Relaxed structures: Fm-3m Au(111) on R-3 CaSnF6(11-20)

6 cells of Au(111) on 1 of CaSnF6(11-20), with [10-1] along [1-10-1]; the film is strained by +2.8% and +0.8% in the plane and −2.4% along its normal. The learned potential PET-MAD placed the film on the substrate, for up to three pairs of terminations. DFT then relaxed up to 6 Å on each side of the interface, with the rest of the substrate held and the rest of the film rigid, and the same atoms of each slab alone.

The interface (Au30Ca7F42Sn7), relaxed in r2SCAN+rVV10:
86
Lattice="5.8886 0 0 1.3384 7.7252 0 0 0 43.2" pbc="T T F"
F 5.75 2.281 6.827
F 2.414 3.147 7.264
F 6.74 5.522 7.258
Ca 5.861 0.171 7.983
Sn 0.735 3.66 8.041
F 4.878 4.221 8.758
F 3.23 7.224 8.876
F 0.546 1.98 9.177
F 1.681 4.425 9.626
F 5.906 7.121 9.572
F 3.313 1.72 9.751
Sn 4.259 7.683 10.523
Ca 3.604 3.784 10.556
F 3.997 5.879 11.238
F 1.267 0.508 11.427
F 5.514 3.269 11.65
F 3.994 0.483 12.091
F 2.376 3.267 12.41
F 6.863 5.648 12.418
Ca 0 0 13.211
Sn 0.669 3.863 13.211
F 0.364 2.077 14.005
F 4.851 4.458 14.013
F 3.274 7.136 14.204
F 1.678 4.452 14.806
F 3.249 1.785 15.006
F 5.99 7.13 14.998
Sn 2.944 0 15.8
Ca 3.614 3.863 15.8
F 1.237 0.595 16.601
F 3.978 5.94 16.593
F 5.549 3.273 16.793
F 3.953 0.59 17.395
F 2.376 3.267 17.587
F 6.863 5.648 17.594
Ca 0 0 18.388
Sn 0.669 3.863 18.388
F 6.237 2.085 19.168
F 4.857 4.476 19.169
F 3.18 7.231 19.604
F 1.685 4.459 19.957
F 5.929 7.208 20.15
F 3.192 1.808 20.389
Ca 3.62 3.923 20.964
Sn 2.98 0.009 21.143
F 5.545 3.341 21.923
F 4.001 5.934 21.86
F 1.372 0.53 22.168
F 6.721 5.793 22.477
F 4.07 0.505 22.729
F 2.38 3.43 22.743
Sn 6.553 4.054 23.466
Ca 1.376 7.592 23.808
F 0.492 2.219 24.264
F 4.953 4.615 24.409
F 1.716 5.248 24.706
Au 3.428 7.381 26.948
Au 0.609 2.156 27.024
Au 3.554 2.178 26.981
Au 4.958 4.839 27.049
Au 6.368 7.416 26.952
Au 2.043 4.711 27.125
Au 5.045 3.087 29.32
Au 6.456 5.684 29.339
Au 0.659 0.488 29.351
Au 3.609 0.511 29.352
Au 2.104 3.049 29.352
Au 3.524 5.691 29.351
Au 2.157 1.386 31.65
Au 5.101 1.386 31.65
Au 3.584 3.961 31.65
Au 6.529 3.961 31.65
Au 2.067 6.536 31.65
Au 5.012 6.536 31.65
Au 0.676 2.252 33.958
Au 3.621 2.252 33.958
Au 2.104 4.827 33.958
Au 5.048 4.827 33.958
Au 3.531 7.402 33.958
Au 6.476 7.402 33.958
Au 0.71 0.537 36.319
Au 3.654 0.537 36.319
Au 2.138 3.112 36.319
Au 5.082 3.112 36.319
Au 3.565 5.687 36.319
Au 6.509 5.687 36.319

The strained slab of Fm-3m Au(111) alone (Au30), relaxed in r2SCAN+rVV10:
30
Lattice="5.8886 0 0 1.3384 7.7252 0 0 0 22.4" pbc="T T F"
Au 0.608 2.23 6.558
Au 3.553 2.234 6.557
Au 2.035 4.806 6.557
Au 4.979 4.808 6.557
Au 3.464 7.383 6.557
Au 6.408 7.38 6.558
Au 0.668 0.524 8.891
Au 3.612 0.525 8.891
Au 2.095 3.1 8.891
Au 5.04 3.1 8.891
Au 3.522 5.675 8.891
Au 6.467 5.675 8.891
Au 2.146 1.396 11.199
Au 5.091 1.396 11.199
Au 3.574 3.971 11.199
Au 6.518 3.971 11.199
Au 2.057 6.546 11.199
Au 5.001 6.546 11.199
Au 0.666 2.262 13.507
Au 3.61 2.262 13.507
Au 2.093 4.837 13.507
Au 5.038 4.837 13.507
Au 3.521 7.412 13.507
Au 6.465 7.412 13.507
Au 0.7 0.547 15.867
Au 3.644 0.547 15.867
Au 2.127 3.122 15.867
Au 5.072 3.122 15.867
Au 3.555 5.697 15.867
Au 6.499 5.697 15.867
